Relaxed structures: Pbcn W2C(101) on Fm-3m Au(100)

2 cells of W2C(101) on 10 of Au(100), with [010] along [011]; the film is strained by +3.7% and −4.1% in the plane and +0.8% along its normal. The learned potential PET-MAD placed the film on the substrate, for up to three pairs of terminations. DFT then relaxed up to 6 Å on each side of the interface, with the rest of the substrate held and the rest of the film rigid, and the same atoms of each slab alone.

The interface (60 Au, 28 C and 56 W atoms), relaxed in r2SCAN+rVV10:
144
Lattice="5.8147 0 0 0 14.5368 0 0 0 38.4" pbc="T T F"
Au 1.456 1.448 7.266
Au 4.364 1.448 7.266
Au 1.456 4.355 7.266
Au 4.364 4.355 7.266
Au 1.456 7.262 7.266
Au 4.364 7.262 7.266
Au 1.456 10.17 7.266
Au 4.364 10.17 7.266
Au 1.456 13.077 7.266
Au 4.364 13.077 7.266
Au 0.001 2.9 9.303
Au 2.908 2.9 9.303
Au 0.001 5.807 9.303
Au 2.908 5.807 9.303
Au 0.001 8.715 9.303
Au 2.908 8.715 9.303
Au 0.001 11.622 9.303
Au 2.908 11.622 9.303
Au 0.001 14.529 9.303
Au 2.908 14.529 9.303
Au 1.46 1.457 11.37
Au 4.368 1.457 11.37
Au 1.46 4.364 11.37
Au 4.368 4.364 11.37
Au 1.46 7.271 11.37
Au 4.368 7.271 11.37
Au 1.46 10.179 11.37
Au 4.368 10.179 11.37
Au 1.46 13.086 11.37
Au 4.368 13.086 11.37
Au 0.028 2.931 13.351
Au 2.931 2.907 13.359
Au 0.013 5.83 13.425
Au 2.913 5.837 13.353
Au 2.908 8.725 13.434
Au 5.813 8.703 13.416
Au 0.024 14.508 13.418
Au 2.952 14.489 13.414
Au 2.883 11.633 13.489
Au 5.807 11.636 13.474
Au 1.592 1.494 15.343
Au 4.52 1.58 15.402
Au 4.183 4.449 15.368
Au 1.339 4.237 15.489
Au 1.605 7.041 15.491
Au 4.423 7.198 15.533
Au 1.389 9.988 15.483
Au 4.353 10.139 15.451
Au 1.426 13.188 15.547
Au 4.311 13.251 15.612
Au 2.716 11.458 17.394
Au 5.691 11.625 17.443
Au 0.264 0.546 17.539
Au 0.222 8.195 17.512
Au 3.188 8.659 17.636
Au 3.075 1.468 17.688
Au 4.897 3.521 17.732
Au 1.237 5.356 17.929
Au 3.888 6.001 18.516
Au 3.942 13.42 18.638
W 1.273 2.843 19.229
W 1.274 10.1 19.234
W 2.328 0.581 20.094
W 2.372 7.827 20.067
W 5.222 7.915 20.128
W 5.272 0.652 20.188
C 5.286 2.779 20.195
C 0.871 6.417 20.179
C 5.293 10.028 20.216
C 0.902 13.654 20.175
W 5.352 4.853 20.625
W 5.392 12.095 20.621
W 2.281 12.155 20.612
W 2.247 4.897 20.654
W 3.901 9.785 21.746
W 3.921 2.517 21.764
W 0.992 2.579 21.81
W 0.972 9.819 21.823
C 3.837 4.687 22.018
C 3.844 11.959 22.008
C 2.404 1.038 22.098
C 2.4 8.299 22.082
W 3.866 6.843 22.331
W 3.873 14.118 22.339
W 0.935 6.812 22.379
W 0.951 14.058 22.386
W 2.365 4.551 23.481
W 2.36 11.827 23.467
W 5.259 4.521 23.573
W 5.26 11.786 23.563
C 5.269 6.672 23.835
C 5.276 13.94 23.835
C 0.933 3.046 23.861
C 0.938 10.315 23.863
W 5.249 1.564 24.073
W 2.347 8.768 24.148
W 5.245 8.834 24.071
W 2.349 1.507 24.151
W 0.951 6.535 25.281
W 3.855 6.464 25.337
W 3.855 13.732 25.337
W 0.951 13.804 25.281
C 3.849 1.365 25.587
C 2.354 5.003 25.587
C 3.849 8.634 25.587
C 2.354 12.271 25.587
W 3.852 3.539 25.838
W 3.852 10.808 25.838
W 0.951 3.469 25.899
W 0.951 10.738 25.899
W 2.355 1.241 27.02
W 2.355 8.509 27.02
W 5.261 1.211 27.1
W 5.261 8.479 27.1
C 5.272 3.347 27.377
C 0.929 7.002 27.355
C 5.272 10.616 27.377
C 0.929 14.27 27.355
W 2.377 5.497 27.639
W 5.301 5.48 27.581
W 5.301 12.749 27.581
W 2.377 12.766 27.639
W 0.935 3.109 28.895
W 3.819 3.107 28.911
W 0.935 10.377 28.895
W 3.819 10.375 28.911
C 3.853 5.309 29.072
C 3.853 12.577 29.072
C 2.374 1.652 29.235
C 2.374 8.921 29.235
W 3.837 0.223 29.253
W 3.837 7.491 29.253
W 0.96 0.14 29.403
W 0.96 7.408 29.403
W 2.175 5.041 30.303
W 2.175 12.309 30.303
W 5.238 5.378 30.537
W 5.238 12.647 30.537
W 5.297 2.232 30.832
W 5.297 9.5 30.832
C 5.182 0.137 30.892
C 5.182 7.405 30.892
C 0.755 3.789 31.051
C 0.755 11.058 31.051

The strained slab of Pbcn W2C(101) alone (28 C and 56 W atoms), relaxed in r2SCAN+rVV10:
84
Lattice="5.8147 0 0 0 14.5368 0 0 0 25.6" pbc="T T F"
W 1.326 2.857 6.918
W 1.327 10.125 6.918
C 0.855 6.426 7.607
C 0.855 13.694 7.607
W 2.335 0.616 7.703
C 5.267 2.831 7.678
W 2.336 7.884 7.703
C 5.268 10.099 7.678
W 5.191 0.646 7.823
W 5.191 7.914 7.823
W 2.179 4.929 8.327
W 5.33 4.909 8.255
W 2.179 12.198 8.326
W 5.331 12.177 8.255
W 3.877 2.568 9.304
W 3.877 9.837 9.304
W 0.931 2.602 9.369
W 0.931 9.87 9.369
C 3.808 4.715 9.642
C 3.808 11.983 9.642
C 2.367 1.075 9.691
C 2.367 8.343 9.691
W 3.855 6.885 9.888
W 3.856 14.153 9.888
W 0.922 6.831 9.97
W 0.922 14.099 9.97
W 2.332 4.571 11.087
W 2.332 11.839 11.087
W 5.233 4.563 11.167
W 5.233 11.831 11.167
C 0.891 3.083 11.447
C 5.241 6.706 11.416
C 0.891 10.351 11.447
C 5.241 13.975 11.416
W 2.317 1.563 11.746
W 5.219 1.593 11.673
W 2.317 8.831 11.746
W 5.219 8.861 11.673
W 3.823 6.493 12.93
W 0.919 6.564 12.875
W 0.919 13.832 12.875
W 3.823 13.761 12.93
C 3.818 1.394 13.181
C 2.322 5.031 13.18
C 3.818 8.662 13.181
C 2.322 12.3 13.18
W 3.821 3.568 13.431
W 3.821 10.836 13.431
W 0.92 3.498 13.492
W 0.92 10.766 13.492
W 2.324 1.269 14.614
W 2.324 8.538 14.614
W 5.229 1.239 14.693
W 5.229 8.508 14.693
C 0.898 7.03 14.948
C 0.898 14.299 14.948
C 5.24 3.376 14.97
C 5.24 10.644 14.97
W 2.346 5.526 15.232
W 5.269 5.509 15.174
W 2.346 12.794 15.232
W 5.269 12.777 15.174
W 0.903 3.138 16.488
W 3.787 3.136 16.504
W 0.903 10.406 16.488
W 3.787 10.404 16.504
C 3.822 5.337 16.665
C 3.822 12.606 16.665
W 3.805 0.251 16.846
C 2.342 1.681 16.828
W 3.805 7.519 16.846
C 2.342 8.949 16.828
W 0.928 0.168 16.997
W 0.928 7.437 16.997
W 2.143 5.069 17.896
W 2.143 12.338 17.896
W 5.207 5.407 18.13
W 5.207 12.675 18.13
W 5.266 2.26 18.426
W 5.266 9.529 18.426
C 5.151 0.165 18.485
C 5.151 7.434 18.485
C 0.723 3.818 18.644
C 0.723 11.086 18.644

The interface (60 Au, 28 C and 56 W atoms), relaxed in r2SCAN+rVV10:
144
Lattice="5.8147 0 0 0 14.5368 0 0 0 38.4" pbc="T T F"
Au 1.456 1.448 7.525
Au 4.364 1.448 7.525
Au 1.456 4.355 7.525
Au 4.364 4.355 7.525
Au 1.456 7.262 7.525
Au 4.364 7.262 7.525
Au 1.456 10.17 7.525
Au 4.364 10.17 7.525
Au 1.456 13.077 7.525
Au 4.364 13.077 7.525
Au 0.001 2.9 9.562
Au 2.908 2.9 9.562
Au 0.001 5.807 9.562
Au 2.908 5.807 9.562
Au 0.001 8.715 9.562
Au 2.908 8.715 9.562
Au 0.001 11.622 9.562
Au 2.908 11.622 9.562
Au 0.001 14.529 9.562
Au 2.908 14.529 9.562
Au 1.46 1.457 11.63
Au 4.368 1.457 11.63
Au 1.46 4.364 11.63
Au 4.368 4.364 11.63
Au 1.46 7.271 11.63
Au 4.368 7.271 11.63
Au 1.46 10.179 11.63
Au 4.368 10.179 11.63
Au 1.46 13.086 11.63
Au 4.368 13.086 11.63
Au 0.031 0.042 13.647
Au 2.904 0.051 13.633
Au 0.005 11.588 13.649
Au 2.899 11.577 13.64
Au 0.026 2.92 13.672
Au 2.909 2.927 13.668
Au 0.011 5.803 13.712
Au 2.905 5.801 13.708
Au 0 8.685 13.689
Au 2.906 8.688 13.684
Au 4.337 13.112 15.531
Au 1.473 13.134 15.616
Au 4.38 1.479 15.653
Au 4.359 4.309 15.748
Au 1.445 10.133 15.742
Au 4.341 10.11 15.741
Au 1.488 4.221 15.765
Au 1.476 7.267 15.765
Au 4.334 7.261 15.778
Au 1.563 1.358 15.871
Au 5.771 11.844 17.511
Au 2.899 11.766 17.642
Au 5.807 2.608 17.719
Au 0.034 5.723 17.701
Au 2.883 5.766 17.747
Au 0.004 8.583 17.843
Au 4.157 0.003 17.904
Au 2.851 8.86 18.059
Au 2.909 2.694 18.2
Au 1.256 14.383 18.436
W 1.449 4.55 19.787
C 5.733 10.465 19.848
W 1.383 11.904 19.843
C 5.721 3.196 19.876
W 4.313 4.779 19.898
W 4.322 12.036 19.947
C 4.31 6.791 20.005
C 4.283 14.096 19.99
W 4.429 1.601 20.331
W 4.463 8.815 20.303
W 1.363 1.767 20.413
W 1.343 9.021 20.397
W 0.127 13.964 21.327
W 0.105 6.698 21.394
W 2.953 6.63 21.575
W 2.959 13.897 21.592
C 2.937 1.519 21.743
C 2.939 8.767 21.728
C 1.459 5.125 21.756
C 1.47 12.38 21.831
W 2.937 3.659 22.026
W 2.955 10.899 21.972
W 0.022 3.62 22.097
W 0.049 10.857 22.109
W 1.432 1.369 23.186
W 1.44 8.632 23.186
W 4.353 1.347 23.28
W 4.341 8.607 23.291
C 0.004 14.391 23.439
C 4.343 3.5 23.525
C 0.013 7.115 23.463
C 4.337 10.77 23.511
W 1.41 5.567 23.83
W 4.335 5.663 23.764
W 4.341 12.931 23.764
W 1.401 12.865 23.854
W 0.024 3.337 24.962
W 2.928 3.266 25.017
W 2.928 10.534 25.017
W 0.024 10.606 24.962
C 1.427 1.804 25.267
C 2.923 5.436 25.268
C 1.427 9.073 25.267
C 2.923 12.704 25.268
W 2.926 0.341 25.518
W 2.926 7.609 25.518
W 0.025 0.271 25.579
W 0.025 7.54 25.579
W 1.44 5.309 26.724
W 1.44 12.578 26.724
W 4.345 5.25 26.783
W 4.345 12.518 26.783
C 4.345 0.149 27.002
C 4.345 7.418 27.002
C 0.015 3.803 27.072
C 0.015 11.072 27.072
W 1.435 2.279 27.328
W 4.365 2.306 27.28
W 1.435 9.547 27.328
W 4.365 9.574 27.28
W 5.791 0.011 28.495
W 2.936 7.232 28.533
W 5.791 7.28 28.495
W 2.936 14.5 28.533
C 2.932 2.119 28.78
C 1.423 5.756 28.775
C 2.932 9.387 28.78
C 1.423 13.024 28.775
W 2.91 4.255 29.014
W 2.91 11.523 29.014
W 0.044 4.186 29.179
W 0.044 11.454 29.179
W 1.307 1.79 30.047
W 1.307 9.058 30.047
W 4.417 2.067 30.212
W 4.417 9.335 30.212
C 4.295 4.091 30.63
W 4.269 6.148 30.605
C 4.295 11.359 30.63
W 4.269 13.416 30.605
W 1.482 6.413 30.672
W 1.482 13.682 30.672
C 5.659 0.458 30.826
C 5.659 7.726 30.826

The strained slab of Pbcn W2C(101) alone (28 C and 56 W atoms), relaxed in r2SCAN+rVV10:
84
Lattice="5.8147 0 0 0 14.5368 0 0 0 25.6" pbc="T T F"
C 5.663 3.148 7.179
C 5.663 10.416 7.179
W 1.477 4.444 7.418
C 4.26 6.835 7.424
W 1.477 11.712 7.418
C 4.26 14.104 7.424
W 4.308 4.762 7.518
W 4.308 12.03 7.518
W 4.388 1.567 7.837
W 4.388 8.836 7.837
W 1.256 1.789 8.072
W 1.256 9.057 8.072
W 0.055 6.689 8.891
W 0.055 13.957 8.891
W 2.91 6.656 9.066
W 2.91 13.925 9.066
C 2.93 1.514 9.286
C 1.436 5.137 9.3
C 2.93 8.782 9.286
C 1.436 12.405 9.3
W 2.939 3.659 9.522
W 2.939 10.927 9.521
W 5.8 3.609 9.561
W 5.8 10.877 9.561
W 1.421 1.329 10.733
W 1.421 8.597 10.733
W 4.342 1.357 10.802
W 4.342 8.625 10.802
C 4.333 3.508 11.049
C 5.795 7.108 10.985
C 4.333 10.776 11.049
C 5.795 14.376 10.984
W 4.32 5.664 11.304
W 4.32 12.932 11.304
W 1.409 5.592 11.358
W 1.409 12.861 11.358
W 0.012 3.341 12.492
W 2.916 3.27 12.547
W 2.916 10.538 12.547
W 0.012 10.61 12.492
C 1.415 1.808 12.797
C 2.911 5.44 12.798
C 1.415 9.077 12.797
C 2.911 12.708 12.798
W 2.914 0.345 13.048
W 2.914 7.614 13.048
W 0.013 0.275 13.109
W 0.013 7.543 13.109
W 1.428 5.314 14.254
W 4.333 5.254 14.312
W 4.333 12.522 14.312
W 1.428 12.582 14.254
C 4.333 0.153 14.532
C 4.333 7.422 14.532
C 0.003 3.807 14.601
C 0.003 11.076 14.601
W 4.353 2.31 14.81
W 4.353 9.578 14.81
W 1.423 2.283 14.858
W 1.423 9.551 14.858
W 5.779 0.015 16.025
W 5.779 7.284 16.025
W 2.924 7.236 16.063
W 2.924 14.504 16.063
C 2.92 2.123 16.31
C 1.411 5.76 16.305
C 2.92 9.391 16.31
C 1.411 13.028 16.305
W 2.898 4.259 16.544
W 2.898 11.527 16.544
W 0.032 4.19 16.708
W 0.032 11.458 16.708
W 1.295 1.794 17.577
W 1.295 9.062 17.577
W 4.405 2.071 17.741
W 4.405 9.339 17.741
W 4.257 6.152 18.135
W 4.257 13.42 18.135
C 4.283 4.095 18.16
W 1.47 6.417 18.202
C 4.283 11.363 18.16
W 1.47 13.686 18.202
C 5.647 0.462 18.356
C 5.647 7.73 18.356

The interface (60 Au, 28 C and 56 W atoms), relaxed in r2SCAN+rVV10:
144
Lattice="5.8147 0 0 0 14.5368 0 0 0 38.4" pbc="T T F"
Au 1.456 1.448 7.322
Au 4.364 1.448 7.322
Au 1.456 4.355 7.322
Au 4.364 4.355 7.322
Au 1.456 7.262 7.322
Au 4.364 7.262 7.322
Au 1.456 10.17 7.322
Au 4.364 10.17 7.322
Au 1.456 13.077 7.322
Au 4.364 13.077 7.322
Au 0.001 2.9 9.359
Au 2.908 2.9 9.359
Au 0.001 5.807 9.359
Au 2.908 5.807 9.359
Au 0.001 8.715 9.359
Au 2.908 8.715 9.359
Au 0.001 11.622 9.359
Au 2.908 11.622 9.359
Au 0.001 14.529 9.359
Au 2.908 14.529 9.359
Au 1.46 1.457 11.427
Au 4.368 1.457 11.427
Au 1.46 4.364 11.427
Au 4.368 4.364 11.427
Au 1.46 7.271 11.427
Au 4.368 7.271 11.427
Au 1.46 10.179 11.427
Au 4.368 10.179 11.427
Au 1.46 13.086 11.427
Au 4.368 13.086 11.427
Au 0.015 0.029 13.426
Au 2.912 0.018 13.424
Au 0.013 11.608 13.44
Au 0.026 2.974 13.476
Au 2.921 2.977 13.48
Au 0.022 5.835 13.52
Au 2.925 5.839 13.509
Au 0.004 8.676 13.486
Au 2.924 8.683 13.494
Au 2.915 11.61 13.451
Au 4.383 1.469 15.418
Au 1.446 13.12 15.443
Au 4.386 13.119 15.421
Au 1.485 1.473 15.459
Au 1.446 10.147 15.478
Au 4.403 10.145 15.475
Au 1.505 4.453 15.64
Au 4.405 4.457 15.573
Au 1.446 7.247 15.622
Au 4.404 7.25 15.677
Au 2.904 8.794 17.444
Au 5.806 11.703 17.442
Au 0.016 2.874 17.462
Au 3.077 2.952 17.481
Au 3.006 11.671 17.47
Au 2.913 14.446 17.467
Au 5.747 0.063 17.634
Au 2.975 5.868 17.927
Au 5.706 5.886 17.918
Au 5.766 8.863 17.871
C 2.809 1.924 19.437
C 1.371 5.458 19.545
C 2.842 9.168 19.542
W 1.39 10.605 19.534
W 1.409 3.393 19.618
C 1.391 12.675 19.643
W 1.506 0.244 19.875
W 4.203 0.524 19.925
W 1.45 7.568 19.864
W 4.194 7.729 19.956
W 2.975 5.457 21
W 3.006 12.728 21.002
C 4.364 3.934 21.204
W 5.814 5.405 21.154
C 4.382 11.204 21.195
W 0.029 12.664 21.177
C -0.001 0.3 21.265
C 5.802 7.578 21.275
W 5.776 2.451 21.546
W 2.941 2.474 21.569
W 5.794 9.73 21.554
W 2.959 9.751 21.598
W 4.354 0.134 22.73
W 4.338 7.396 22.731
W 1.432 0.108 22.821
W 1.429 7.377 22.806
C 1.427 2.257 23.031
C 2.902 5.879 23.04
C 1.43 9.523 23.043
C 2.914 13.155 23.032
W 1.409 4.402 23.274
W 1.422 11.674 23.285
W 4.31 4.361 23.372
W 4.312 11.625 23.378
W 2.942 2.097 24.488
W 2.946 9.37 24.489
W 0.023 2.066 24.579
W 0.03 9.336 24.593
C 4.339 0.579 24.805
C 0.02 4.211 24.805
C 4.339 7.848 24.805
C 0.02 11.479 24.805
W 2.937 6.314 25.116
W 0.023 6.385 25.056
W 2.937 13.583 25.116
W 0.023 13.653 25.056
W 1.447 4.044 26.304
W 4.361 4.093 26.261
W 1.447 11.313 26.304
W 4.361 11.362 26.261
C 2.931 2.562 26.538
C 2.931 9.83 26.538
C 1.442 6.209 26.552
C 1.442 13.477 26.552
W 1.441 1.098 26.848
W 1.441 8.366 26.848
W 4.336 1.042 26.891
W 4.336 8.31 26.891
W 2.91 6.071 28.021
W 2.91 13.339 28.021
W 0.052 6.038 28.086
W 0.052 13.307 28.086
C 4.378 4.571 28.304
C 4.378 11.84 28.304
C 0.001 0.929 28.359
C 0.001 8.197 28.359
W 2.904 3.077 28.586
W 2.904 10.346 28.586
W 0.046 3.058 28.707
W 0.046 10.327 28.707
W 4.225 0.665 29.709
W 1.547 0.757 29.741
W 4.225 7.934 29.709
W 1.547 8.026 29.741
W 1.363 4.989 30.198
W 1.363 12.257 30.198
C 1.445 2.832 30.294
W 4.363 5.045 30.274
C 2.844 6.466 30.317
C 1.445 10.101 30.294
W 4.363 12.313 30.274
C 2.844 13.734 30.317
W 3.316 2.759 31.027
W 3.316 10.027 31.027

The strained slab of Pbcn W2C(101) alone (28 C and 56 W atoms), relaxed in r2SCAN+rVV10:
84
Lattice="5.8147 0 0 0 14.5368 0 0 0 25.6" pbc="T T F"
C 2.772 1.846 6.971
C 2.772 9.115 6.971
W 1.479 3.405 7.235
C 1.402 5.505 7.166
W 1.479 10.673 7.235
C 1.402 12.773 7.166
W 1.438 0.293 7.523
W 1.438 7.561 7.523
W 4.231 0.603 7.692
W 4.231 7.872 7.692
W 2.972 5.516 8.624
W 2.972 12.785 8.624
W 0.009 5.47 8.737
W 0.009 12.738 8.737
C 4.377 4.011 8.79
C 4.377 11.279 8.79
C 0.05 0.36 8.953
C 0.05 7.628 8.953
W 5.788 2.541 9.105
W 2.933 2.561 9.102
W 2.933 9.83 9.102
W 5.788 9.809 9.105
W 4.382 0.146 10.361
W 1.468 0.192 10.448
W 4.382 7.415 10.361
W 1.468 7.46 10.448
C 1.442 2.333 10.616
C 1.442 9.601 10.616
C 2.914 5.938 10.652
C 2.914 13.206 10.652
W 1.434 4.456 10.894
W 1.434 11.725 10.894
W 4.338 4.429 10.985
W 4.338 11.697 10.985
W 2.967 2.167 12.09
W 2.967 9.435 12.09
W 0.047 2.118 12.196
W 0.047 9.387 12.196
C 4.355 0.629 12.418
C 0.036 4.261 12.419
C 4.355 7.898 12.418
C 0.036 11.529 12.419
W 0.039 6.435 12.669
W 2.953 6.365 12.73
W 2.953 13.633 12.73
W 0.039 13.703 12.669
W 1.463 4.095 13.918
W 4.377 4.143 13.875
W 1.463 11.363 13.918
W 4.377 11.412 13.875
C 2.947 2.612 14.152
C 1.458 6.259 14.166
C 2.947 9.881 14.152
C 1.458 13.527 14.166
W 1.457 1.148 14.462
W 4.352 1.092 14.505
W 1.457 8.416 14.462
W 4.352 8.361 14.505
W 2.926 6.121 15.635
W 2.926 13.389 15.635
W 0.068 6.088 15.7
W 0.068 13.357 15.7
C 4.394 4.622 15.918
C 4.394 11.89 15.918
C 0.017 0.979 15.973
C 0.017 8.247 15.973
W 2.92 3.127 16.2
W 2.92 10.396 16.2
W 0.062 3.108 16.321
W 0.062 10.377 16.321
W 4.241 0.715 17.323
W 4.241 7.984 17.323
W 1.563 0.807 17.355
W 1.563 8.076 17.355
W 1.379 5.039 17.811
W 1.379 12.307 17.811
C 1.461 2.882 17.908
W 4.379 5.095 17.888
C 2.86 6.516 17.931
C 1.461 10.151 17.908
W 4.379 12.364 17.888
C 2.86 13.784 17.931
W 3.332 2.809 18.641
W 3.332 10.077 18.641
